Relaxed structures: Ga2AlAsTe3

In Ga2AlAsTe3, every As atom was replaced by P or Sb. Each began in the structure of Ga2AlAsTe3, and the atoms and the lattice relaxed within its symmetry.

Ga2AlAsTe3 (Cm), relaxed in SG4 (VASP):
{"group": "Cm", "cell": {"a": 13.585, "b": 4.082, "c": 7.096, "beta": 99.29}, "sites": [["Al", "2a", 0.4979, 0, 0.5298], ["As", "2a", 0.068, 0, 0.7022], ["Ga", "2a", 0.0003, 0, 0.0025], ["Ga", "2a", 0.2537, 0, 0.7592], ["Te", "2a", 0.0818, 0.5, 0.2116], ["Te", "2a", 0.3067, 0.5, 0.9958], ["Te", "2a", 0.308, 0, 0.4317]]}

Ga2AlAsTe3 (Cm), relaxed in r2SCAN+SOC (our DFT code):
{"group": "Cm", "cell": {"a": 13.774, "b": 4.128, "c": 7.222, "beta": 98.88}, "sites": [["Al", "2a", 0.4996, 0, 0.5338], ["As", "2a", 0.0687, 0, 0.7031], ["Ga", "2a", 0.2524, 0, 0.7589], ["Ga", "2a", 0.4999, 0.5, 0.9995], ["Te", "2a", 0.0753, 0.5, 0.2083], ["Te", "2a", 0.3078, 0.5, 0.986], ["Te", "2a", 0.3127, 0, 0.4433]]}

Ga2AlAsTe3 (Cm), relaxed in LDA (CP2K):
{"group": "Cm", "cell": {"a": 13.546, "b": 4.074, "c": 7.08, "beta": 99.2}, "sites": [["Al", "2a", 0.4984, 0, 0.5298], ["As", "2a", 0.0678, 0, 0.7016], ["Ga", "2a", 0.0002, 0, 0.0021], ["Ga", "2a", 0.2531, 0, 0.7599], ["Te", "2a", 0.081, 0.5, 0.2107], ["Te", "2a", 0.3068, 0.5, 0.994], ["Te", "2a", 0.3093, 0, 0.4347]]}

Ga2AlPTe3 (Cm), relaxed in r2SCAN (our DFT code):
{"group": "Cm", "cell": {"a": 13.594, "b": 4.077, "c": 7.144, "beta": 98.88}, "sites": [["Al", "2a", 0.0023, 0.5, 0.5403], ["Ga", "2a", 0.0009, 0, 0.9927], ["Ga", "2a", 0.2475, 0, 0.7581], ["P", "2a", 0.0681, 0, 0.7029], ["Te", "2a", 0.077, 0.5, 0.2073], ["Te", "2a", 0.3071, 0.5, 0.9871], ["Te", "2a", 0.3134, 0, 0.4444]]}

Ga2AlPTe3 (Cm), relaxed in PBEsol (our DFT code):
{"group": "Cm", "cell": {"a": 13.46, "b": 4.047, "c": 7.051, "beta": 99.21}, "sites": [["Al", "2a", 0.0013, 0.5, 0.5373], ["Ga", "2a", 0.0012, 0, 0.9946], ["Ga", "2a", 0.248, 0, 0.7587], ["P", "2a", 0.0673, 0, 0.7019], ["Te", "2a", 0.0822, 0.5, 0.2095], ["Te", "2a", 0.3064, 0.5, 0.9947], ["Te", "2a", 0.3099, 0, 0.4362]]}

Ga2AlPTe3 (Cm), relaxed in SG4 (VASP):
{"group": "Cm", "cell": {"a": 13.415, "b": 4.029, "c": 7.022, "beta": 99.31}, "sites": [["Al", "2a", 0.0011, 0.5, 0.537], ["Ga", "2a", 0.0011, 0, 0.994], ["Ga", "2a", 0.2483, 0, 0.7589], ["P", "2a", 0.0674, 0, 0.7014], ["Te", "2a", 0.0833, 0.5, 0.2101], ["Te", "2a", 0.3062, 0.5, 0.9974], ["Te", "2a", 0.3091, 0, 0.434]]}

Ga2AlPTe3 (Cm), relaxed in r2SCAN+SOC (our DFT code):
{"group": "Cm", "cell": {"a": 13.603, "b": 4.077, "c": 7.146, "beta": 98.88}, "sites": [["Al", "2a", 0.0024, 0.5, 0.5405], ["Ga", "2a", 0.0009, 0, 0.9926], ["Ga", "2a", 0.2474, 0, 0.758], ["P", "2a", 0.0681, 0, 0.7029], ["Te", "2a", 0.0769, 0.5, 0.2074], ["Te", "2a", 0.3072, 0.5, 0.987], ["Te", "2a", 0.3135, 0, 0.4443]]}

Ga2AlPTe3 (Cm), relaxed in HSE06 (our DFT code):
{"group": "Cm", "cell": {"a": 13.58, "b": 4.072, "c": 7.133, "beta": 98.87}, "sites": [["Al", "2a", 0.0021, 0.5, 0.5401], ["Ga", "2a", 0.0009, 0, 0.9938], ["Ga", "2a", 0.2479, 0, 0.7576], ["P", "2a", 0.0679, 0, 0.7029], ["Te", "2a", 0.0773, 0.5, 0.2082], ["Te", "2a", 0.307, 0.5, 0.9874], ["Te", "2a", 0.3134, 0, 0.4429]]}

Ga2AlSbTe3 (Cm), relaxed in PBEsol (our DFT code):
{"group": "Cm", "cell": {"a": 14.009, "b": 4.209, "c": 7.295, "beta": 99.33}, "sites": [["Al", "2a", 0.0078, 0.5, 0.4847], ["Ga", "2a", 0.0013, 0, 0.9844], ["Ga", "2a", 0.2373, 0.5, 0.2388], ["Sb", "2a", 0.4303, 0.5, 0.296], ["Te", "2a", 0.1907, 0, 0.0099], ["Te", "2a", 0.1927, 0.5, 0.5657], ["Te", "2a", 0.4234, 0, 0.7876]]}

Ga2AlSbTe3 (Cm), relaxed in SG4 (VASP):
{"group": "Cm", "cell": {"a": 13.964, "b": 4.193, "c": 7.267, "beta": 99.41}, "sites": [["Al", "2a", 0.0084, 0.5, 0.4856], ["Ga", "2a", 0.0013, 0, 0.9834], ["Ga", "2a", 0.2365, 0.5, 0.2392], ["Sb", "2a", 0.4302, 0.5, 0.2957], ["Te", "2a", 0.1911, 0, 0.0081], ["Te", "2a", 0.1939, 0.5, 0.5688], ["Te", "2a", 0.4222, 0, 0.7864]]}

Ga2AlSbTe3 (Cm), relaxed in r2SCAN+SOC (our DFT code):
{"group": "Cm", "cell": {"a": 14.188, "b": 4.244, "c": 7.408, "beta": 98.98}, "sites": [["Al", "2a", 0.4938, 0, 0.5191], ["Ga", "2a", 0.2618, 0, 0.7608], ["Ga", "2a", 0.4978, 0.5, 0.0121], ["Sb", "2a", 0.0705, 0, 0.7046], ["Te", "2a", 0.0707, 0.5, 0.2097], ["Te", "2a", 0.3103, 0.5, 0.9827], ["Te", "2a", 0.3115, 0, 0.4438]]}

Ga2AlSbTe3 (Cm), relaxed in HSE06 (our DFT code):
{"group": "Cm", "cell": {"a": 14.187, "b": 4.238, "c": 7.405, "beta": 98.9}, "sites": [["Al", "2a", 0.4938, 0, 0.5196], ["Ga", "2a", 0.2622, 0, 0.7603], ["Ga", "2a", 0.4976, 0.5, 0.0125], ["Sb", "2a", 0.0706, 0, 0.7047], ["Te", "2a", 0.07, 0.5, 0.2099], ["Te", "2a", 0.3101, 0.5, 0.9821], ["Te", "2a", 0.3121, 0, 0.4438]]}

Ga2AlSbTe3 (Cm), relaxed in LDA (CP2K):
{"group": "Cm", "cell": {"a": 13.899, "b": 4.18, "c": 7.239, "beta": 99.32}, "sites": [["Al", "2a", 0.0073, 0.5, 0.485], ["Ga", "2a", 0.0014, 0, 0.9847], ["Ga", "2a", 0.2379, 0.5, 0.2384], ["Sb", "2a", 0.4309, 0.5, 0.2968], ["Te", "2a", 0.1911, 0, 0.0086], ["Te", "2a", 0.1924, 0.5, 0.566], ["Te", "2a", 0.4226, 0, 0.7876]]}

Ga2AlSbTe3 (Cm), held on the lattice of Ga2AlAsTe3, relaxed in r2SCAN (our DFT code):
{"group": "Cm", "cell": {"a": 13.765, "b": 4.127, "c": 7.219, "beta": 98.87}, "sites": [["Al", "2a", 0.4921, 0, 0.5146], ["Ga", "2a", 0.2625, 0, 0.7601], ["Ga", "2a", 0.4991, 0.5, 0.0177], ["Sb", "2a", 0.0691, 0, 0.7049], ["Te", "2a", 0.0783, 0.5, 0.2133], ["Te", "2a", 0.3065, 0, 0.4324], ["Te", "2a", 0.3088, 0.5, 0.9898]]}

Ga2AlSbTe3 (Cm), held on the lattice of Ga2AlAsTe3, relaxed in PBEsol (our DFT code):
{"group": "Cm", "cell": {"a": 13.626, "b": 4.098, "c": 7.123, "beta": 99.2}, "sites": [["Al", "2a", 0.4906, 0, 0.5113], ["Ga", "2a", 0.2636, 0, 0.7596], ["Ga", "2a", 0.4998, 0.5, 0.0218], ["Sb", "2a", 0.0683, 0, 0.705], ["Te", "2a", 0.084, 0.5, 0.2165], ["Te", "2a", 0.3026, 0, 0.4222], ["Te", "2a", 0.3076, 0.5, 0.9963]]}

Ga2AlSbTe3 (Cm), held on the lattice of Ga2AlAsTe3, relaxed in SG4 (VASP):
{"group": "Cm", "cell": {"a": 13.585, "b": 4.082, "c": 7.096, "beta": 99.29}, "sites": [["Al", "2a", 0.4898, 0, 0.5106], ["Ga", "2a", 0.2645, 0, 0.7586], ["Ga", "2a", 0.4997, 0.5, 0.0236], ["Sb", "2a", 0.0685, 0, 0.7059], ["Te", "2a", 0.0854, 0.5, 0.2182], ["Te", "2a", 0.3013, 0, 0.4181], ["Te", "2a", 0.3071, 0.5, 0.9979]]}

Ga2AlSbTe3 (Cm), held on the lattice of Ga2AlAsTe3, relaxed in r2SCAN+SOC (our DFT code):
{"group": "Cm", "cell": {"a": 13.774, "b": 4.128, "c": 7.222, "beta": 98.88}, "sites": [["Al", "2a", 0.4921, 0, 0.5149], ["Ga", "2a", 0.2624, 0, 0.76], ["Ga", "2a", 0.4991, 0.5, 0.0177], ["Sb", "2a", 0.0691, 0, 0.705], ["Te", "2a", 0.0782, 0.5, 0.2135], ["Te", "2a", 0.3066, 0, 0.4322], ["Te", "2a", 0.3088, 0.5, 0.9896]]}

Ga2AlSbTe3 (Cm), held on the lattice of Ga2AlAsTe3, relaxed in HSE06 (our DFT code):
{"group": "Cm", "cell": {"a": 13.761, "b": 4.124, "c": 7.214, "beta": 98.84}, "sites": [["Al", "2a", 0.4919, 0, 0.5148], ["Ga", "2a", 0.2627, 0, 0.7594], ["Ga", "2a", 0.4991, 0.5, 0.0186], ["Sb", "2a", 0.069, 0, 0.7049], ["Te", "2a", 0.0785, 0.5, 0.2142], ["Te", "2a", 0.3066, 0, 0.4311], ["Te", "2a", 0.3085, 0.5, 0.9897]]}
